Relaxed surfaces of MgRh2Sn3 (R3m)

Miller indices refer to the conventional cell with roughly a = 4.5 Å, c = 21.9 Å. A slab's termination, or an adsorbate's site, needn't be the most stable one. Unless it was free, the lattice is the bulk crystal's, which may come from another functional.

A (0001) slab (1 Mg, 2 Rh and 3 Sn atoms), relaxed in RPBE with the first 3 atoms held:
6
Lattice="4.524 0 0 -2.262 3.9179 0 0 0 19.7179" pbc="T T F"
Sn 0 0 5.933
Rh 2.262 1.306 6.7
Mg 0 2.612 7.698
Sn 2.262 1.306 9.389
Rh 0 2.612 10.43
Sn 0 0 11.29

A (0001) slab with H added as an adsorbate (1 H, 3 Mg, 6 Rh and 9 Sn atoms), relaxed in RPBE with the first 9 atoms held:
19
Lattice="0 7.8358 0 -6.786 3.9179 0 0 0 19.7179" pbc="T T F"
Sn 0 0 5.905
Sn -2.262 3.918 5.905
Sn -4.524 7.836 5.905
Rh -4.524 2.612 6.77
Rh 0 2.612 6.77
Rh -2.262 6.53 6.77
Sn -2.262 1.306 7.798
Sn -4.524 5.224 7.798
Sn 0 5.224 7.798
Mg -4.524 2.644 9.466
Mg -6.759 6.514 9.466
Mg -2.29 6.514 9.466
Rh -2.262 1.306 10.515
Rh 0 5.224 10.515
Rh -4.524 5.224 10.678
Sn -2.227 3.898 11.282
Sn -0.035 7.816 11.282
Sn -4.524 7.876 11.282
H -4.524 5.224 12.299

A (0001) slab with H added as an adsorbate (1 H, 3 Mg, 6 Rh and 9 Sn atoms), relaxed in RPBE with the first 9 atoms held:
19
Lattice="0 7.8358 0 -6.786 3.9179 0 0 0 19.7179" pbc="T T F"
Sn 0 0 5.933
Sn -2.262 3.918 5.933
Sn -4.524 7.836 5.933
Rh -2.262 1.306 6.7
Rh -4.524 5.224 6.7
Rh 0 5.224 6.7
Mg -4.524 2.612 7.698
Mg 0 2.612 7.698
Mg -2.262 6.53 7.698
Sn -2.249 1.313 9.378
Sn -4.542 5.228 9.391
Sn -0.005 5.206 9.391
Rh -2.283 6.519 10.459
Rh -4.544 10.434 10.459
Rh -0.011 2.606 10.578
Sn -2.306 3.927 11.313
Sn -0.015 7.793 11.313
Sn -4.462 7.871 11.381
H -6.283 6.82 12.111

A (0001) slab with CO added as an adsorbate (1 C, 3 Mg, 1 O, 6 Rh and 9 Sn atoms), relaxed in RPBE with the first 9 atoms held:
20
Lattice="0 7.8358 0 -6.786 3.9179 0 0 0 19.7179" pbc="T T F"
Sn 0 0 5.905
Sn -2.262 3.918 5.905
Sn -4.524 7.836 5.905
Rh -4.524 2.612 6.77
Rh 0 2.612 6.77
Rh -2.262 6.53 6.77
Sn -2.262 1.306 7.798
Sn -4.524 5.224 7.798
Sn 0 5.224 7.798
Mg -4.524 2.677 9.466
Mg -6.73 6.497 9.466
Mg -2.318 6.497 9.466
Rh -2.262 1.306 10.497
Rh 0 5.224 10.497
Rh -4.524 5.224 10.89
Sn -2.138 3.846 11.253
Sn -0.124 7.764 11.253
Sn -4.524 7.98 11.253
C -4.524 5.224 12.769
O -4.524 5.224 13.934

A (0001) slab with CO added as an adsorbate (1 C, 3 Mg, 1 O, 6 Rh and 9 Sn atoms), relaxed in RPBE with the first 9 atoms held:
20
Lattice="0 7.8358 0 -6.786 3.9179 0 0 0 19.7179" pbc="T T F"
Sn 0 0 5.933
Sn -2.262 3.918 5.933
Sn -4.524 7.836 5.933
Rh -2.262 1.306 6.7
Rh -4.524 5.224 6.7
Rh 0 5.224 6.7
Mg -4.524 2.612 7.698
Mg 0 2.612 7.698
Mg -2.262 6.53 7.698
Sn -2.224 1.328 9.378
Sn -4.565 5.248 9.378
Sn 0 5.18 9.378
Rh -2.26 6.53 10.462
Rh -4.525 10.446 10.462
Rh -0.001 2.613 10.863
Sn -2.4 3.996 11.316
Sn -4.389 7.912 11.318
Sn -6.785 11.602 11.318
C -0.009 2.625 12.729
O -0.012 2.626 13.897

A (0001) slab (3 Mg, 6 Rh and 9 Sn atoms), relaxed in RPBE with the first 9 atoms held:
18
Lattice="0 7.8358 0 -6.786 3.9179 0 0 0 19.7179" pbc="T T F"
Sn 0 0 5.905
Sn -2.262 3.918 5.905
Sn -4.524 7.836 5.905
Rh -4.524 2.612 6.77
Rh 0 2.612 6.77
Rh -2.262 6.53 6.77
Sn -2.262 1.306 7.798
Sn -4.524 5.224 7.798
Sn 0 5.224 7.798
Mg -4.524 2.616 9.466
Mg -6.782 6.528 9.466
Mg -2.266 6.528 9.466
Rh -2.262 1.306 10.507
Rh -4.524 5.224 10.515
Rh 0 5.224 10.507
Sn -2.259 3.916 11.281
Sn -4.524 7.839 11.281
Sn -0.003 7.834 11.281
